Relaxed structures from a DFT study of Fe on Ga's site next to interstitial H in GaN (P63mc)

They can include metastable forms, forms that only their symmetry keeps from distorting, and reference structures, such as a clean host or a free molecule. Many lattices were held, and may come from another functional. Learned potentials proposed many of the starting structures, and made any amorphous part.

A supercell with the defect (1 Fe, 35 Ga, 1 H and 36 N atoms, net moment 4 μB), relaxed in r2SCAN:
73
Lattice="-7.9599 2.7574 5.1846 7.9599 -2.7574 5.1846 4.7759 8.2721 5.1846" pbc="T T T"
N 0.004 1.857 1.961
Ga -1.58 0.921 2.587
Ga 1.597 0.943 2.629
N 6.352 -1.827 4.536
N -1.544 0.912 4.539
N 4.776 0.929 4.537
N -3.179 3.669 4.544
N 0.001 3.681 4.549
N 1.606 0.927 4.572
N 3.183 3.67 4.551
Ga 4.77 -0.907 5.165
Ga -3.104 1.844 5.188
Ga 0.02 1.844 5.192
Ga 3.193 1.842 5.194
Ga 6.358 1.85 5.185
Ga -1.59 4.599 5.183
Ga 1.594 4.593 5.186
Ga 4.77 4.602 5.191
Ga 3.128 7.36 5.187
N 4.798 -0.912 7.111
N -3.186 1.84 7.13
N -0.001 1.838 7.138
N 3.193 1.834 7.141
N 6.366 1.845 7.136
N -4.776 4.598 7.142
N -1.593 4.595 7.135
N 1.594 4.585 7.138
N 4.77 4.599 7.142
N 7.958 4.596 7.132
N 0 7.329 7.114
N 3.168 7.349 7.147
N 6.347 7.365 7.228
Ga 0.034 9.172 7.701
Ga -1.592 0.92 7.774
Ga 1.597 0.92 7.776
Ga 4.781 0.917 7.775
Ga 7.959 0.933 7.783
Ga -3.185 3.681 7.773
Ga -0.001 3.676 7.776
Ga 3.186 3.669 7.783
Ga 6.362 3.682 7.773
Ga 9.555 3.677 7.774
Ga -4.772 6.436 7.785
Ga -1.593 6.434 7.775
Ga 1.587 6.419 7.779
Ga 4.756 6.424 7.814
Ga 7.951 6.44 7.764
N 0.237 9.055 9.631
N 1.584 1.011 9.704
N -0.013 3.704 9.729
N 3.198 3.668 9.733
N 6.357 3.674 9.722
N 9.525 3.67 9.722
N -1.594 6.445 9.729
N 1.618 6.395 9.729
N 7.96 6.431 9.726
N -3.275 9.157 9.701
N 4.774 6.426 9.757
H -0.609 9.539 9.964
Ga 3.188 1.83 10.375
Ga -0.029 1.88 10.372
Ga 1.606 4.57 10.373
Ga 4.774 4.589 10.378
Ga 7.944 4.588 10.352
Ga 0.029 7.28 10.374
Ga 3.186 7.349 10.372
Ga 6.369 7.352 10.367
Fe -2.118 10.412 10.574
N 1.596 4.595 12.325
N 4.777 4.591 12.325
N 6.381 7.344 12.332
N 3.182 7.357 12.318
Ga 4.776 6.432 12.958

A supercell with the defect (1 Fe, 35 Ga, 1 H and 36 N atoms, net moment 4 μB), relaxed in HSE06:
73
Lattice="-7.9599 2.7574 5.1846 7.9599 -2.7574 5.1846 4.7759 8.2721 5.1846" pbc="T T T"
N 0.005 1.853 1.958
Ga -1.579 0.92 2.584
Ga 1.598 0.944 2.634
N 6.356 -1.83 4.539
N -1.543 0.911 4.538
N 4.776 0.929 4.538
N -3.181 3.668 4.545
N -0.002 3.679 4.548
N 1.605 0.929 4.576
N 3.181 3.669 4.551
Ga 4.773 -0.908 5.165
Ga -3.1 1.844 5.188
Ga 0.018 1.843 5.192
Ga 3.193 1.843 5.195
Ga 6.356 1.853 5.183
Ga -1.592 4.599 5.182
Ga 1.591 4.59 5.183
Ga 4.766 4.605 5.19
Ga 3.119 7.353 5.181
N 4.799 -0.912 7.112
N -3.185 1.839 7.131
N -0.002 1.838 7.139
N 3.194 1.835 7.142
N 6.367 1.844 7.137
N -4.775 4.598 7.144
N -1.593 4.596 7.135
N 1.594 4.584 7.137
N 4.771 4.599 7.143
N 7.958 4.595 7.132
N 0.001 7.328 7.114
N 3.171 7.348 7.144
N 6.348 7.365 7.245
Ga 0.037 9.17 7.696
Ga -1.591 0.918 7.775
Ga 1.598 0.923 7.777
Ga 4.781 0.917 7.775
Ga 7.959 0.93 7.781
Ga -3.184 3.68 7.772
Ga -0.001 3.677 7.774
Ga 3.186 3.67 7.782
Ga 6.362 3.681 7.772
Ga 9.554 3.675 7.772
Ga -4.772 6.436 7.785
Ga -1.593 6.434 7.775
Ga 1.589 6.418 7.776
Ga 4.758 6.423 7.819
Ga 7.952 6.439 7.767
N 0.244 9.051 9.628
N 1.582 1.025 9.702
N -0.015 3.711 9.727
N 3.198 3.671 9.734
N 6.355 3.674 9.722
N 9.517 3.667 9.721
N -1.595 6.448 9.73
N 1.618 6.396 9.727
N 7.961 6.431 9.732
N -3.287 9.154 9.7
N 4.774 6.427 9.761
H -0.592 9.531 9.952
Ga 3.186 1.834 10.375
Ga -0.028 1.891 10.366
Ga 1.606 4.572 10.371
Ga 4.773 4.59 10.379
Ga 7.941 4.586 10.352
Ga 0.031 7.277 10.373
Ga 3.187 7.348 10.372
Ga 6.37 7.353 10.368
Fe -2.118 10.413 10.578
N 1.595 4.594 12.325
N 4.778 4.591 12.326
N 6.383 7.345 12.336
N 3.18 7.357 12.318
Ga 4.774 6.432 12.959

A supercell with the defect (1 Fe, 35 Ga, 1 H and 36 N atoms, net moment 4 μB), relaxed in PBEsol:
73
Lattice="-7.9599 2.7574 5.1846 7.9599 -2.7574 5.1846 4.7759 8.2721 5.1846" pbc="T T T"
N 0.002 1.859 1.964
Ga -1.581 0.921 2.589
Ga 1.596 0.945 2.623
N 6.346 -1.824 4.533
N -1.544 0.912 4.54
N 4.776 0.931 4.538
N -3.177 3.668 4.543
N 1.606 0.927 4.568
N 0.002 3.682 4.55
N 3.184 3.672 4.55
Ga 4.767 -0.906 5.165
Ga -3.108 1.842 5.185
Ga 0.019 1.844 5.191
Ga 3.192 1.843 5.193
Ga 6.36 1.847 5.184
Ga -1.59 4.599 5.185
Ga 1.596 4.594 5.187
Ga 4.774 4.602 5.191
Ga 3.134 7.366 5.19
N 4.797 -0.913 7.111
N -3.187 1.841 7.128
N -0.001 1.836 7.139
N 3.191 1.833 7.141
N 6.366 1.846 7.136
N -4.775 4.599 7.141
N -1.592 4.594 7.136
N 1.594 4.584 7.138
N 4.771 4.598 7.142
N 7.959 4.595 7.132
N 0 7.329 7.113
N 3.166 7.349 7.149
N 6.347 7.366 7.215
Ga 0.033 9.172 7.705
Ga -1.593 0.921 7.772
Ga 1.597 0.917 7.776
Ga 4.781 0.917 7.775
Ga 7.959 0.935 7.785
Ga -3.184 3.681 7.773
Ga 0 3.674 7.777
Ga 3.186 3.668 7.784
Ga 6.363 3.682 7.774
Ga 9.558 3.678 7.775
Ga -4.772 6.437 7.785
Ga -1.592 6.434 7.775
Ga 1.585 6.419 7.78
Ga 4.756 6.424 7.809
Ga 7.952 6.439 7.76
N 0.233 9.056 9.632
N 1.588 0.994 9.707
N -0.01 3.697 9.73
N 3.199 3.665 9.733
N 6.359 3.674 9.722
N 9.532 3.672 9.723
N -1.592 6.443 9.729
N 1.617 6.393 9.73
N 7.958 6.432 9.723
N -3.258 9.162 9.705
N 4.774 6.426 9.753
H -0.627 9.547 9.972
Ga 3.189 1.827 10.376
Ga -0.032 1.871 10.376
Ga 1.606 4.568 10.374
Ga 4.775 4.588 10.377
Ga 7.946 4.588 10.352
Ga 0.03 7.283 10.373
Ga 3.186 7.347 10.37
Ga 6.368 7.352 10.364
Fe -2.141 10.425 10.584
N 1.596 4.596 12.326
N 4.778 4.593 12.326
N 6.382 7.344 12.328
N 3.183 7.357 12.318
Ga 4.779 6.435 12.958

A supercell with the defect (1 Fe, 35 Ga, 1 H and 36 N atoms, net moment 4 μB), relaxed in RPBE:
73
Lattice="-7.9599 2.7574 5.1846 7.9599 -2.7574 5.1846 4.7759 8.2721 5.1846" pbc="T T T"
N 0.004 1.858 1.962
Ga -1.58 0.92 2.587
Ga 1.598 0.943 2.624
N 6.349 -1.825 4.533
N -1.547 0.912 4.538
N 4.776 0.929 4.538
N -3.177 3.669 4.543
N 0.002 3.681 4.55
N 1.605 0.927 4.569
N 3.184 3.671 4.55
Ga 4.768 -0.907 5.166
Ga -3.111 1.845 5.187
Ga 0.018 1.844 5.19
Ga 3.193 1.842 5.193
Ga 6.359 1.848 5.185
Ga -1.59 4.599 5.184
Ga 1.596 4.593 5.186
Ga 4.773 4.601 5.192
Ga 3.133 7.362 5.188
N 4.797 -0.913 7.113
N -3.186 1.841 7.129
N 0 1.837 7.138
N 3.193 1.833 7.14
N 6.367 1.845 7.137
N -4.774 4.598 7.142
N -1.591 4.594 7.136
N 1.595 4.584 7.138
N 4.771 4.598 7.142
N 7.959 4.595 7.133
N 0 7.33 7.115
N 3.168 7.348 7.148
N 6.354 7.362 7.222
Ga 0.03 9.174 7.705
Ga -1.592 0.92 7.772
Ga 1.597 0.917 7.773
Ga 4.782 0.917 7.775
Ga 7.96 0.934 7.784
Ga -3.184 3.68 7.773
Ga 0 3.674 7.776
Ga 3.186 3.668 7.783
Ga 6.363 3.682 7.774
Ga 9.558 3.677 7.774
Ga -4.771 6.437 7.785
Ga -1.592 6.434 7.776
Ga 1.586 6.419 7.78
Ga 4.758 6.423 7.81
Ga 7.956 6.437 7.762
N 0.22 9.064 9.638
N 1.592 1 9.702
N -0.011 3.7 9.729
N 3.199 3.667 9.733
N 6.359 3.674 9.723
N 9.529 3.671 9.723
N -1.594 6.443 9.729
N 1.615 6.396 9.73
N 7.96 6.431 9.725
N -3.261 9.156 9.699
N 4.773 6.426 9.754
H -0.629 9.55 9.975
Ga 3.19 1.828 10.376
Ga -0.029 1.874 10.373
Ga 1.606 4.57 10.373
Ga 4.775 4.589 10.377
Ga 7.946 4.588 10.353
Ga 0.026 7.284 10.375
Ga 3.185 7.349 10.37
Ga 6.369 7.352 10.364
Fe -2.137 10.423 10.583
N 1.597 4.595 12.325
N 4.778 4.592 12.325
N 6.381 7.345 12.327
N 3.183 7.357 12.318
Ga 4.778 6.434 12.955
